Relaxed structures: P42/mnm ZnF2(100) on P42/mnm Bi2MgO6(100)

3 cells of ZnF2(100) on 1 of Bi2MgO6(100), with [010] along [010]; the film is strained by +3.9% and +3.0% in the plane and −5.1% along its normal. The learned potential PET-MAD placed the film on the substrate, for up to three pairs of terminations. DFT then relaxed up to 6 Å on each side of the interface, with the rest of the substrate held and the rest of the film rigid, and the same atoms of each slab alone.

The interface (20 Bi, 48 F, 10 Mg, 60 O and 24 Zn atoms), relaxed in r2SCAN+rVV10:
162
Lattice="4.826 0 0 0 9.7636 0 0 0 56" pbc="T T F"
O 3.228 0.003 7.134
O 3.101 3.218 7.162
O 3.107 6.549 7.163
Bi 2.489 1.655 8.213
Mg 2.482 4.885 8.197
Bi 2.491 8.113 8.213
O 1.325 0 8.987
O 1.348 3.26 9.066
O 1.346 6.506 9.063
O 3.821 4.882 9.711
O 3.851 1.59 9.754
O 3.849 8.175 9.756
Mg 0.003 0 10.647
Bi 4.823 3.255 10.648
Bi 4.823 6.511 10.646
O 0.953 1.609 11.538
O 0.952 8.155 11.54
O 0.958 4.883 11.584
O 3.371 0 12.116
O 3.345 3.265 12.126
O 3.345 6.498 12.127
Bi 2.413 1.628 13.058
Mg 2.413 4.882 13.058
Bi 2.413 8.135 13.058
O 1.458 0 14.013
O 1.486 3.273 13.985
O 1.486 6.491 13.985
O 3.899 1.609 14.544
O 3.871 4.882 14.516
O 3.899 8.155 14.544
Mg 0 0 15.471
Bi 0 3.253 15.471
Bi 0 6.51 15.471
O 0.927 1.609 16.398
O 0.955 4.882 16.426
O 0.927 8.155 16.398
O 3.368 0 16.929
O 3.34 3.273 16.957
O 3.34 6.491 16.957
Bi 2.413 1.628 17.884
Mg 2.413 4.882 17.884
Bi 2.413 8.135 17.884
O 1.458 0 18.839
O 1.486 3.273 18.811
O 1.486 6.491 18.811
O 3.871 4.882 19.342
O 3.899 1.609 19.37
O 3.899 8.155 19.37
Mg 0 0 20.297
Bi 0 3.253 20.297
Bi 0 6.51 20.297
O 0.927 1.609 21.224
O 0.927 8.155 21.224
O 0.955 4.882 21.252
O 3.368 0 21.755
O 3.34 3.273 21.783
O 3.34 6.491 21.783
Bi 2.413 1.628 22.71
Mg 2.413 4.882 22.71
Bi 2.413 8.135 22.71
O 1.486 3.273 23.637
O 1.486 6.491 23.637
O 1.458 0 23.665
O 3.899 1.609 24.196
O 3.871 4.882 24.168
O 3.899 8.155 24.196
Mg 0 0 25.123
Bi 0 3.253 25.123
Bi 0 6.51 25.123
O 0.936 1.616 26.044
O 0.936 8.148 26.044
O 0.959 4.882 26.063
O 3.366 0 26.594
O 3.36 3.261 26.618
O 3.36 6.503 26.618
Bi 2.402 1.623 27.541
Mg 2.439 4.882 27.515
Bi 2.402 8.141 27.541
O 1.483 3.293 28.429
O 1.483 6.471 28.429
O 1.426 0 28.494
O 3.843 1.63 29.047
O 3.843 8.134 29.047
O 3.872 4.882 29.069
Bi 0.05 3.225 29.935
Bi 0.05 6.539 29.935
Mg 4.765 0 30.047
O 0.854 1.65 30.91
O 0.854 8.114 30.91
O 0.897 4.882 30.965
F 3.256 0.001 31.39
F 3.25 3.293 31.399
F 3.251 6.471 31.399
Zn 2.242 1.587 32.255
Zn 2.242 8.177 32.255
Zn 2.219 4.883 32.411
F 1.348 0.001 33.226
F 1.383 3.244 33.26
F 1.383 6.521 33.26
F 3.733 1.639 33.586
F 3.779 4.883 33.606
F 3.733 8.125 33.586
Zn 4.632 0.001 34.487
Zn 4.661 3.238 34.529
Zn 4.661 6.527 34.529
F 0.713 1.617 35.428
F 0.729 4.883 35.422
F 0.714 8.149 35.428
F 3.137 0 35.809
F 3.141 3.255 35.816
F 3.141 6.508 35.816
Zn 2.235 1.627 36.722
Zn 2.235 4.881 36.722
Zn 2.235 8.136 36.722
F 1.318 0.004 37.625
F 1.318 3.259 37.625
F 1.318 6.513 37.625
F 3.731 1.632 38.045
F 3.731 4.886 38.045
F 3.731 8.141 38.045
Zn 4.646 3.253 38.946
Zn 4.646 6.508 38.946
Zn 4.646 9.763 38.946
F 0.735 1.62 39.849
F 0.735 4.874 39.849
F 0.735 8.129 39.849
F 3.148 3.248 40.265
F 3.148 6.503 40.265
F 3.148 9.757 40.265
Zn 2.235 1.627 41.167
Zn 2.235 4.881 41.167
Zn 2.235 8.136 41.167
F 1.318 0.004 42.069
F 1.318 3.259 42.069
F 1.318 6.513 42.069
F 3.731 1.632 42.489
F 3.731 4.886 42.489
F 3.731 8.141 42.489
Zn 4.646 3.253 43.39
Zn 4.646 6.508 43.39
Zn 4.646 9.763 43.39
F 0.733 1.624 44.295
F 0.733 4.879 44.295
F 0.733 8.133 44.295
F 3.149 0.002 44.715
F 3.149 3.257 44.715
F 3.149 6.511 44.715
Zn 2.233 1.628 45.619
Zn 2.233 4.882 45.619
Zn 2.233 8.137 45.619
F 1.301 -0.001 46.515
F 1.301 3.254 46.515
F 1.301 6.508 46.515
F 3.635 1.633 47.01
F 3.635 4.887 47.01
F 3.635 8.142 47.01
Zn 4.699 3.23 47.898
Zn 4.699 6.485 47.898
Zn 4.699 9.739 47.898
F 0.413 1.596 48.838
F 0.413 4.851 48.838
F 0.413 8.105 48.838

The strained slab of P42/mnm ZnF2(100) alone (48 F and 24 Zn atoms), relaxed in r2SCAN+rVV10:
72
Lattice="4.826 0 0 0 9.7636 0 0 0 30.72" pbc="T T F"
F 2.822 3.25 6.591
F 2.822 6.504 6.59
F 2.821 9.759 6.59
Zn 2.304 1.624 7.54
Zn 2.304 4.878 7.54
Zn 2.305 8.133 7.539
F 1.226 0.004 8.421
F 1.225 3.259 8.421
F 1.225 6.514 8.421
F 3.723 1.629 8.913
F 3.723 4.884 8.913
F 3.724 8.138 8.912
Zn 4.655 0.003 9.813
Zn 4.655 3.257 9.813
Zn 4.656 6.512 9.813
F 0.746 1.631 10.709
F 0.746 4.885 10.709
F 0.746 8.14 10.71
F 3.155 0.002 11.125
F 3.155 3.256 11.125
F 3.155 6.511 11.124
Zn 2.242 1.629 12.027
Zn 2.242 4.883 12.027
Zn 2.242 8.138 12.027
F 1.326 0.006 12.929
F 1.326 3.26 12.929
F 1.326 6.515 12.929
F 3.738 1.634 13.349
F 3.738 4.888 13.349
F 3.738 8.143 13.349
Zn 4.654 0.001 14.25
Zn 4.654 3.255 14.25
Zn 4.654 6.51 14.25
F 0.742 1.622 15.153
F 0.742 4.876 15.153
F 0.742 8.131 15.153
F 3.155 3.25 15.569
F 3.155 6.505 15.569
F 3.155 9.759 15.569
Zn 2.242 1.629 16.471
Zn 2.242 4.883 16.471
Zn 2.242 8.138 16.471
F 1.326 0.006 17.374
F 1.326 3.26 17.374
F 1.326 6.515 17.374
F 3.738 1.634 17.793
F 3.738 4.888 17.793
F 3.738 8.143 17.793
Zn 4.654 0.001 18.695
Zn 4.654 3.255 18.695
Zn 4.654 6.51 18.695
F 0.741 1.626 19.599
F 0.741 4.881 19.599
F 0.741 8.135 19.599
F 3.156 0.004 20.019
F 3.156 3.259 20.019
F 3.156 6.513 20.019
Zn 2.24 1.63 20.923
Zn 2.24 4.884 20.923
Zn 2.24 8.139 20.923
F 1.308 0.001 21.819
F 1.308 3.255 21.819
F 1.308 6.51 21.819
F 3.643 1.635 22.314
F 3.643 4.889 22.314
F 3.643 8.144 22.314
Zn 4.706 3.232 23.202
Zn 4.706 6.487 23.202
Zn 4.706 9.741 23.202
F 0.42 1.598 24.142
F 0.42 4.853 24.142
F 0.42 8.107 24.142

The interface (20 Bi, 48 F, 10 Mg, 60 O and 24 Zn atoms), relaxed in r2SCAN+rVV10:
162
Lattice="4.826 0 0 0 9.7636 0 0 0 56" pbc="T T F"
O 0.417 8.367 6.629
O 4.295 9.166 6.99
O 2.982 6.194 7.192
Bi 2.434 7.954 8.052
Bi 2.457 1.627 8.174
Mg 2.328 4.993 8.583
O 1.436 3.274 8.966
O 1.54 9.762 9.046
O 1.403 6.548 9.233
O 3.96 1.64 9.616
O 3.859 8.112 9.645
O 3.925 4.832 9.68
Mg 0.007 9.736 10.569
Bi 0.037 3.242 10.666
Bi 4.788 6.547 10.684
O 0.978 1.598 11.489
O 0.997 4.881 11.539
O 0.891 8.175 11.599
O 3.352 0.003 12.069
O 3.339 3.256 12.093
O 3.304 6.475 12.117
Bi 2.413 1.628 13.062
Mg 2.413 4.882 13.062
Bi 2.413 8.135 13.062
O 1.458 0 14.017
O 1.486 3.273 13.988
O 1.486 6.491 13.988
O 3.899 1.609 14.548
O 3.871 4.882 14.52
O 3.899 8.155 14.548
Mg 0 0 15.475
Bi 0 3.253 15.475
Bi 0 6.51 15.475
O 0.927 1.609 16.401
O 0.955 4.882 16.43
O 0.927 8.155 16.401
O 3.368 0 16.933
O 3.34 3.273 16.961
O 3.34 6.491 16.961
Bi 2.413 1.628 17.888
Mg 2.413 4.882 17.888
Bi 2.413 8.135 17.888
O 1.458 0 18.842
O 1.486 3.273 18.814
O 1.486 6.491 18.814
O 3.871 4.882 19.346
O 3.899 1.609 19.374
O 3.899 8.155 19.374
Mg 0 0 20.301
Bi 0 3.253 20.301
Bi 0 6.51 20.301
O 0.927 1.609 21.227
O 0.927 8.155 21.227
O 0.955 4.882 21.255
O 3.368 0 21.759
O 3.34 3.273 21.787
O 3.34 6.491 21.787
Bi 2.413 1.628 22.714
Mg 2.413 4.882 22.714
Bi 2.413 8.135 22.714
O 1.486 3.273 23.64
O 1.486 6.491 23.64
O 1.458 0 23.668
O 3.899 1.609 24.2
O 3.871 4.882 24.172
O 3.899 8.155 24.2
Mg 0 0 25.127
Bi 0 3.253 25.127
Bi 0 6.51 25.127
O 0.9 1.627 26.111
O 0.93 4.891 26.111
O 0.899 8.148 26.066
O 3.338 0.013 26.536
O 3.278 3.297 26.552
O 3.327 6.491 26.598
Bi 2.431 8.153 27.479
Bi 2.435 1.663 27.554
Mg 2.409 4.883 27.58
O 1.551 9.742 28.512
O 1.514 3.275 28.599
O 1.591 6.566 28.571
O 3.929 4.835 28.944
O 4.004 8.176 28.911
O 3.919 1.613 28.96
Mg 0.059 0.006 29.799
Bi 4.739 6.492 29.843
Bi 0.051 3.184 30.103
O 0.63 1.399 31.016
O 0.76 5.185 31.122
F 0.623 8.292 31.083
F 3.314 7.018 31.315
O 3.555 3.355 31.597
Zn 4.557 1.711 32.761
F 1.199 3.203 32.835
Zn 4.49 4.586 32.897
Zn 4.375 7.927 32.9
F 3.578 9.657 33.23
F 3.631 6.273 33.667
F 1.201 7.972 33.951
F 3.694 3.023 34.082
F 1.044 1.185 34.176
F 1.003 5.023 34.319
Zn 1.881 3.102 34.799
Zn 2.108 9.589 35.027
Zn 2.135 6.369 35.118
F 3.105 8.015 35.729
F 3.006 1.349 35.906
F 3.003 4.766 35.934
F 0.627 3.08 36.314
F 0.621 6.426 36.415
F 0.6 9.539 36.36
Zn 4.492 1.468 37.229
Zn 4.492 4.723 37.229
Zn 4.492 7.978 37.229
F 3.575 3.1 38.132
F 3.575 6.355 38.132
F 3.575 9.609 38.132
F 1.161 1.474 38.552
F 1.161 4.728 38.552
F 1.161 7.983 38.552
Zn 2.077 3.095 39.453
Zn 2.077 6.35 39.453
Zn 2.077 9.604 39.453
F 2.991 1.462 40.356
F 2.991 4.716 40.356
F 2.991 7.971 40.356
F 0.579 3.09 40.772
F 0.579 6.345 40.772
F 0.579 9.599 40.772
Zn 4.492 1.468 41.674
Zn 4.492 4.723 41.674
Zn 4.492 7.978 41.674
F 3.575 3.1 42.576
F 3.575 6.355 42.576
F 3.575 9.609 42.576
F 1.161 1.474 42.996
F 1.161 4.728 42.996
F 1.161 7.983 42.996
Zn 2.077 3.095 43.897
Zn 2.077 6.35 43.897
Zn 2.077 9.604 43.897
F 2.99 1.466 44.801
F 2.99 4.721 44.801
F 2.99 7.975 44.801
F 0.579 3.098 45.222
F 0.579 6.353 45.222
F 0.579 9.607 45.222
Zn 4.489 1.47 46.126
Zn 4.489 4.724 46.126
Zn 4.489 7.979 46.126
F 3.558 3.095 47.022
F 3.558 6.35 47.022
F 3.558 9.604 47.022
F 1.066 1.475 47.517
F 1.066 4.729 47.517
F 1.066 7.984 47.517
Zn 2.13 3.072 48.405
Zn 2.13 6.326 48.405
Zn 2.13 9.581 48.405
F 2.67 1.438 49.345
F 2.67 4.692 49.345
F 2.67 7.947 49.345
